Relaxed structures from a DFT study of these cases:
- the reaction Si* + F* + NH3(g) → Si(NH2)* + HF(g) at a top Si atom (originally bonded to 3 O and 1 F) on α-cristobalite SiO2(101) with 4.9 F per nm²
- a top Si atom (originally bonded to 3 O and 1 F) carrying 1 NH2 (the surface has 1 F fewer) on α-cristobalite SiO2(101) with 4.9 F per nm²

They can include metastable forms and reference structures, such as a clean host or a free molecule. Learned potentials proposed many of the starting structures, and made any amorphous part.

A slab (F7H10NO56Si32), relaxed in r2SCAN+rVV10 with the first 40 atoms held:
106
Lattice="12.8567 0 0 -2.0524 12.6918 0 0 0 27.5" pbc="T T F"
H 7.08 2.814 6
H 3.353 5.987 6
H -0.375 9.16 6
H 8.755 12.333 6
H 1.73 0.184 6.474
H 10.859 3.357 6.474
H 7.132 6.53 6.474
H 3.405 9.703 6.474
O 5.86 1.102 7.332
O 2.133 4.275 7.332
O 11.262 7.448 7.332
O 7.535 10.621 7.332
Si 6.589 2.542 7.355
Si 2.862 5.715 7.355
Si -0.866 8.888 7.355
Si 8.264 12.061 7.355
Si 2.254 0.295 7.843
O 9.267 0.518 7.773
Si 11.383 3.467 7.843
O 5.539 3.691 7.773
Si 7.656 6.64 7.843
O 1.812 6.864 7.773
Si 3.929 9.813 7.843
O 10.941 10.037 7.773
O 0 2.816 7.898
O 9.129 5.989 7.898
O 5.402 9.162 7.898
O 1.675 12.335 7.898
Si 5.232 0.017 8.345
O 2.383 1.84 8.29
Si 1.505 3.19 8.345
O 11.512 5.013 8.29
Si 10.634 6.363 8.345
O 7.785 8.186 8.29
Si 6.907 9.536 8.345
O 4.058 11.358 8.29
O 7.806 2.577 8.414
O 4.078 5.75 8.414
O 0.351 8.923 8.414
O 9.481 12.096 8.414
Si 9.104 1.72 8.844
Si 5.375 4.89 8.849
Si 1.649 8.065 8.844
Si 10.779 11.238 8.844
O 10.407 2.675 8.866
O 6.68 5.846 8.864
O 2.953 9.02 8.865
O -0.774 12.193 8.865
O 5.279 0.644 9.831
O 1.534 3.821 9.831
O 10.66 6.988 9.836
O 6.931 10.162 9.835
O 8.909 1.127 10.331
O 5.165 4.298 10.331
O 1.444 7.478 10.332
O 10.578 10.648 10.332
Si 4.685 0.412 11.311
O 0.207 2.15 11.333
Si 0.973 3.576 11.322
O 9.321 5.311 11.326
Si 10.087 6.733 11.322
O 5.621 8.467 11.33
Si 6.365 9.901 11.323
O 1.868 11.676 11.313
O 3.679 1.603 11.682
O -0.069 4.752 11.699
O 9.059 7.913 11.714
O 5.324 11.068 11.721
Si 9.497 1.299 11.827
Si 5.746 4.444 11.835
Si 2.042 7.655 11.824
Si -1.684 10.821 11.826
O 10.968 0.644 11.93
O 7.224 3.792 11.908
O 3.505 6.986 11.917
O -0.217 10.158 11.922
O 9.636 2.857 12.231
O 5.902 6.005 12.236
O 2.194 9.215 12.216
O -1.537 12.378 12.226
Si 12.483 1.022 12.32
Si 8.729 4.183 12.313
Si 5.021 7.345 12.319
Si 1.297 10.546 12.305
O 5.884 0.414 12.399
O 2.167 3.624 12.399
O 11.289 6.765 12.398
O 7.572 9.946 12.393
O 8.497 0.532 12.83
Si 3.447 2.728 12.843
O 4.766 3.68 12.848
Si -0.242 5.935 12.782
O 1.039 6.906 12.837
Si 8.886 9.105 12.789
O 10.177 10.062 12.838
Si 5.152 12.269 12.786
F 12.542 1.571 13.795
F 8.778 4.74 13.783
F 5.075 7.907 13.787
F 1.363 11.103 13.777
F -0.424 5.316 14.212
F 8.689 8.5 14.222
F 4.954 11.677 14.225
N 3.108 2.042 14.33
H 3.691 1.367 14.793
H 2.306 2.307 14.875
